Relaxed point defects in BeO (P63mc)

Each is one defect in a periodic cell, named by the atoms that it adds and removes. Nearby atoms may have rearranged, and its site needn't be the most stable one. Unless it was free, the lattice is the bulk crystal's, which may come from another functional.

One interstitial C atom (Be52CO52, charge -2), loosely relaxed in r2SCAN:
105
Lattice="6.7263 6.9901 0 -2.6905 9.3202 0 4.0358 2.33 8.7397" pbc="T T T"
Be 1.301 3.867 0.002
Be 0.005 6.207 0.014
Be 5.373 6.212 0.021
Be -1.342 8.547 0.024
Be 1.354 8.539 0.014
Be 4.067 8.537 0.021
Be -0.03 10.858 0.027
Be 2.705 10.862 0.022
Be 5.42 10.858 0.009
Be 1.326 13.188 0.021
Be 4.034 13.207 0.028
O -0.007 2.186 0.931
O 4.019 3.836 1.669
O 1.398 3.947 1.682
O 5.309 6.113 1.653
O 0.011 6.195 1.669
O 2.69 6.221 1.668
O -1.277 8.438 1.651
O 1.351 8.531 1.666
O 4.004 8.534 1.657
O 0.044 10.835 1.661
O 2.704 10.86 1.666
O 5.331 10.957 1.683
O 4.019 13.214 1.668
C 6.734 8.355 2.082
Be 2.649 3.065 2.197
Be 1.357 5.438 2.198
Be 4.004 5.385 2.188
Be 0.024 7.724 2.2
Be 2.692 7.77 2.188
Be 1.367 10.085 2.194
Be 4.078 10.083 2.202
Be 6.728 10.112 2.176
Be 2.691 12.415 2.189
Be 5.365 12.448 2.207
Be 4.031 14.797 2.182
Be 5.288 7.664 2.28
Be -1.25 9.979 2.286
Be 6.723 8.604 3.727
O 4.016 5.402 3.85
O 1.348 5.454 3.846
O 2.671 7.781 3.841
O 1.37 10.089 3.85
O 2.692 12.418 3.845
O 4.041 14.759 3.839
O 2.679 3.079 3.857
O 0.013 7.739 3.862
O 5.262 7.699 3.934
O 4.048 10.092 3.861
O 6.721 10.237 3.948
O 5.368 12.455 3.863
O 8.179 7.678 3.95
Be 2.672 6.231 4.341
Be 1.337 3.897 4.399
Be 4.02 3.856 4.359
Be 5.392 6.211 4.379
Be 1.338 8.539 4.383
Be 4.028 8.535 4.415
Be 0.005 10.844 4.411
Be 2.705 10.856 4.37
Be 5.384 10.892 4.414
Be 4.037 13.218 4.368
Be 6.729 13.194 4.389
Be 5.389 15.514 4.426
O 4.038 3.875 6.007
O 2.653 6.248 5.955
O 5.426 6.211 5.982
O 1.337 8.545 6.039
O 9.434 8.53 6.043
O 2.692 10.854 6.014
O 8.085 10.894 6.04
O 4.041 13.202 6.015
O 6.725 13.196 6.044
O 4.019 8.546 6.058
O 5.362 10.885 6.064
O 5.385 15.498 6.069
O 6.735 8.551 6.159
Be 4.037 5.518 6.404
Be 2.66 3.081 6.528
Be 5.422 7.782 6.549
Be 2.718 12.401 6.515
Be 2.687 7.769 6.578
Be 8.04 7.772 6.555
Be 1.344 10.094 6.578
Be 4.041 10.089 6.581
Be 6.73 10.068 6.556
Be 5.381 12.423 6.58
Be 8.083 12.43 6.566
Be 4.029 14.751 6.574
Be 6.726 14.75 6.586
O 4.026 5.634 7.916
O 9.394 10.062 8.136
O 2.717 12.393 8.127
O 6.706 5.416 8.219
O 8.074 7.739 8.233
O 2.674 7.793 8.221
O 5.382 7.779 8.231
O 4.043 10.093 8.217
O 6.733 10.113 8.237
O 5.387 12.428 8.222
O 8.089 12.428 8.215
O 6.726 14.747 8.231
O 8.074 17.087 8.223
Be 4.034 3.972 8.344
Be 6.727 8.542 8.736

One interstitial C atom (Be52CO52, charge -1, atomic moments summing to 0.7 μB), loosely relaxed in r2SCAN:
105
Lattice="6.7263 6.9901 0 -2.6905 9.3202 0 4.0358 2.33 8.7397" pbc="T T T"
Be 5.37 6.221 0.016
Be 1.355 8.547 0.005
Be 4.057 8.548 0.017
Be -1.34 8.555 0.021
Be -0.027 10.866 0.025
Be 2.696 10.871 0.009
Be 1.332 13.199 0.009
Be 4.028 13.221 0.019
O 0.019 2.138 1.114
O 1.405 3.986 1.648
O 5.33 10.982 1.645
O 4.018 3.843 1.66
O 5.307 6.115 1.658
O 0.014 6.208 1.654
O 2.697 6.237 1.66
O -1.282 8.445 1.659
O 1.348 8.541 1.66
O 4.008 8.542 1.665
O 0.032 10.843 1.672
O 2.702 10.868 1.658
O 4.017 13.22 1.662
C 6.727 8.169 2.085
Be 6.729 10.31 2.114
Be 2.669 3.08 2.185
Be 4.001 5.382 2.186
Be 1.369 5.475 2.187
Be 0.028 7.727 2.198
Be 2.68 7.781 2.191
Be 1.374 10.093 2.195
Be 4.059 10.096 2.188
Be 2.688 12.422 2.187
Be 5.359 12.478 2.193
Be 4.028 14.779 2.19
Be 5.213 7.631 2.318
Be -1.18 9.951 2.341
O 2.682 3.076 3.843
O 1.342 5.431 3.835
O 4.009 5.396 3.845
O 2.667 7.768 3.842
O 1.376 10.087 3.849
O 4.047 10.087 3.844
O 6.727 10.138 3.782
O 2.691 12.417 3.841
O 5.379 12.433 3.847
O 4.04 14.755 3.847
O 0.017 7.73 3.858
Be 6.731 8.467 3.919
O 5.245 7.681 3.962
O 5.518 16.986 3.982
Be 1.34 3.866 4.364
Be 4.021 3.857 4.367
Be 2.671 6.215 4.355
Be 5.37 6.176 4.401
Be 1.339 8.536 4.387
Be 4.005 8.536 4.422
Be 0.036 10.852 4.428
Be 2.707 10.861 4.374
Be 5.39 10.861 4.371
Be 4.037 13.202 4.371
Be 6.732 13.186 4.386
Be 5.402 15.485 4.439
O 4.033 3.883 6.015
O 2.661 6.239 5.978
O 5.41 6.202 6.008
O 1.332 8.551 6.037
O 2.697 10.866 6.019
O 5.383 10.872 6.021
O 8.071 10.875 6.009
O 4.041 13.194 6.017
O 6.725 13.195 6.036
O 6.735 8.548 6.065
O 9.439 8.543 6.054
O 4.015 8.553 6.054
O 5.384 15.495 6.07
Be 2.671 3.095 6.542
Be 4.031 5.499 6.455
Be 5.415 7.786 6.528
Be 8.047 7.771 6.543
Be 6.731 10.064 6.543
Be 2.706 12.412 6.534
Be 2.679 7.78 6.567
Be 1.349 10.102 6.583
Be 4.043 10.098 6.568
Be 5.383 12.418 6.567
Be 8.073 12.421 6.551
Be 4.032 14.743 6.575
Be 6.727 14.749 6.584
O 4.023 5.599 8.004
O 6.71 5.426 8.219
O 2.674 7.806 8.207
O 5.388 7.798 8.203
O 8.069 7.757 8.216
O 4.047 10.11 8.208
O 6.736 10.113 8.217
O 9.405 10.097 8.169
O 2.697 12.42 8.16
O 5.382 12.431 8.216
O 8.082 12.433 8.204
O 6.726 14.755 8.227
O 8.073 17.1 8.228
Be 4.031 4.003 8.448
Be 5.37 6.243 8.711
Be 4.041 8.556 8.735
Be 6.732 8.555 8.731
Be 9.42 13.236 8.714

One interstitial C atom (Be52CO52, charge +1, atomic moments summing to 0.8 μB), loosely relaxed in r2SCAN:
105
Lattice="6.7263 6.9901 0 -2.6905 9.3202 0 4.0358 2.33 8.7397" pbc="T T T"
Be 4.043 8.551 0.002
Be -0.005 10.867 0.005
Be 2.693 10.875 0.001
Be 1.34 13.194 0
Be 4.024 13.214 0.003
O 6.731 9.034 1.232
O 1.377 3.954 1.643
O 0.012 6.202 1.647
O 5.358 10.952 1.641
O 4.018 3.846 1.654
O 5.326 6.131 1.651
O 2.7 6.231 1.656
O -1.3 8.461 1.65
O 1.345 8.542 1.655
O 4.036 8.53 1.67
O 0.005 10.839 1.676
O 2.703 10.864 1.653
O 4.017 13.209 1.656
C 6.728 8.076 1.969
Be 2.684 3.088 2.193
Be 3.991 5.368 2.188
Be 1.372 5.479 2.182
Be 0.04 7.711 2.19
Be 2.665 7.78 2.189
Be 1.388 10.094 2.191
Be 4.046 10.104 2.191
Be 6.727 10.417 2.216
Be 2.686 12.415 2.186
Be 5.355 12.479 2.185
Be 4.028 14.731 2.193
Be 5.114 7.558 2.344
Be -1.081 9.879 2.357
O 2.688 3.093 3.845
O 1.342 5.43 3.828
O 4.027 5.421 3.842
O 0.005 7.754 3.841
O 2.682 7.772 3.834
O 1.355 10.094 3.84
O 4.042 10.094 3.837
O 6.728 10.082 3.792
O 2.691 12.422 3.839
O 5.385 12.427 3.835
O 4.04 14.755 3.836
O 5.325 7.739 3.921
O 8.128 7.727 3.933
Be 1.357 3.883 4.372
Be 4.035 3.871 4.367
Be 2.675 6.221 4.359
Be 5.386 6.179 4.4
Be 1.341 8.542 4.383
Be 6.728 8.523 4.403
Be 4.002 8.557 4.412
Be 0.035 10.874 4.416
Be 2.697 10.87 4.37
Be 5.369 10.875 4.378
Be 4.038 13.197 4.371
Be 6.73 13.196 4.381
Be 5.389 15.488 4.428
O 4.034 3.893 6.032
O 2.671 6.235 5.986
O 5.401 6.219 6.008
O 9.425 8.545 6.041
O 1.337 8.551 6.026
O 4.026 8.551 6.036
O 6.731 8.554 6.025
O 2.695 10.87 6.015
O 5.385 10.874 6.016
O 8.066 10.877 6.007
O 4.042 13.202 6.014
O 6.726 13.2 6.025
O 5.38 15.516 6.05
Be 2.664 3.098 6.525
Be 4.029 5.504 6.473
Be 2.718 12.412 6.516
Be 8.071 12.434 6.548
Be 2.678 7.782 6.556
Be 5.382 7.778 6.553
Be 8.072 7.758 6.562
Be 1.35 10.097 6.564
Be 4.041 10.1 6.559
Be 6.726 10.105 6.562
Be 5.386 12.428 6.559
Be 4.035 14.747 6.569
Be 6.73 14.751 6.57
O 4.031 5.546 8.069
O 6.714 5.429 8.218
O 2.678 7.799 8.2
O 5.393 7.797 8.197
O 8.067 7.764 8.206
O 4.042 10.107 8.201
O 6.736 10.11 8.21
O 9.416 10.103 8.177
O 2.689 12.428 8.172
O 5.38 12.43 8.212
O 8.08 12.43 8.206
O 6.725 14.756 8.215
O 8.07 17.099 8.213
Be 4.036 3.969 8.328
Be 5.39 6.254 8.701
Be 9.407 8.533 8.726
Be 4.037 8.555 8.727
Be 6.733 8.558 8.736
Be 2.698 10.864 8.726
Be 5.384 10.879 8.736
Be 9.405 13.249 8.701

One interstitial C atom (Be52CO52, charge +3, atomic moments summing to 0.7 μB), loosely relaxed in r2SCAN:
105
Lattice="6.7263 6.9901 0 -2.6905 9.3202 0 4.0358 2.33 8.7397" pbc="T T T"
Be 1.351 3.885 0.027
Be 0.006 6.19 0.02
Be 2.683 6.207 0.019
Be 1.329 8.542 0.015
Be 2.7 10.889 0.01
Be 5.384 10.882 0.015
Be 1.349 13.198 0.019
Be 4.036 13.159 -0.001
Be 5.298 7.727 1.375
Be -1.257 10.051 1.352
O 5.378 6.171 1.587
O -1.34 8.496 1.57
O 4.018 8.561 1.604
O 0.025 10.887 1.602
O 4.033 13.184 1.65
O 1.336 3.862 1.679
O 4.028 3.878 1.672
O 0.003 6.206 1.662
O 2.699 6.212 1.662
O 1.335 8.543 1.655
O 2.695 10.87 1.662
O 5.399 10.852 1.669
O 6.735 8.432 1.942
Be 2.69 3.11 2.189
Be 4.029 5.43 2.187
Be 1.351 5.451 2.193
Be 0.007 7.757 2.182
Be 2.684 7.763 2.175
Be 1.35 10.086 2.179
Be 4.038 10.104 2.185
Be 2.687 12.42 2.189
Be 5.381 12.435 2.191
Be 4.04 14.726 2.172
Be 6.729 10.211 2.272
C 6.745 7.685 3.105
O 1.361 5.458 3.844
O -0.018 7.78 3.832
O 2.715 7.783 3.823
O 1.311 10.103 3.835
O 4.041 10.101 3.838
O 5.376 12.433 3.843
O 4.037 14.713 3.849
O 2.688 3.119 3.87
O 4.057 5.442 3.865
O 5.61 7.776 3.893
O 7.869 7.784 3.902
O 6.728 10.16 3.907
O 2.674 12.423 3.872
Be 4.042 3.889 4.347
Be 1.361 3.949 4.404
Be 5.404 6.121 4.423
Be 2.695 6.236 4.369
Be 1.329 8.538 4.362
Be 3.939 8.618 4.387
Be 0.06 10.928 4.373
Be 2.679 10.871 4.361
Be 5.356 10.926 4.402
Be 4.04 13.174 4.374
Be 6.73 13.206 4.37
Be 5.377 15.419 4.429
Be 6.713 8.801 4.68
O 2.696 6.226 6.013
O 5.391 6.219 6.029
O 1.346 8.533 6.002
O 4.056 8.534 5.994
O 9.39 8.534 6.008
O 2.691 10.86 6.024
O 5.376 10.882 6.036
O 4.035 13.196 6.042
O 6.728 13.21 6.014
O 5.377 15.527 6.028
O 8.074 10.886 6.06
O 4.035 3.86 6.213
O 6.719 8.588 6.164
Be 4.031 5.535 6.542
Be 1.344 10.058 6.523
Be 9.341 10.053 6.514
Be 2.764 12.372 6.497
Be 8.061 7.735 6.59
Be 2.685 7.772 6.558
Be 5.367 7.764 6.613
Be 4.054 10.08 6.553
Be 6.704 10.156 6.636
Be 5.406 12.433 6.558
Be 8.072 12.466 6.556
Be 6.734 14.748 6.566
Be 4.041 14.758 6.573
Be 4.039 3.908 8.063
O 4.04 5.451 8.202
O 6.728 5.45 8.205
O 8.064 7.747 8.205
O 2.698 7.759 8.207
O 5.378 7.752 8.233
O 4.049 10.068 8.185
O 6.71 10.11 8.235
O 5.402 12.425 8.2
O 8.078 12.453 8.199
O 6.719 14.753 8.212
O 8.066 17.047 8.159
O 9.415 10.089 8.339
O 2.697 12.416 8.34
Be 9.417 8.4 8.69
Be 2.692 10.72 8.67
Be 7.96 10.959 8.704
Be 4.157 13.272 8.689
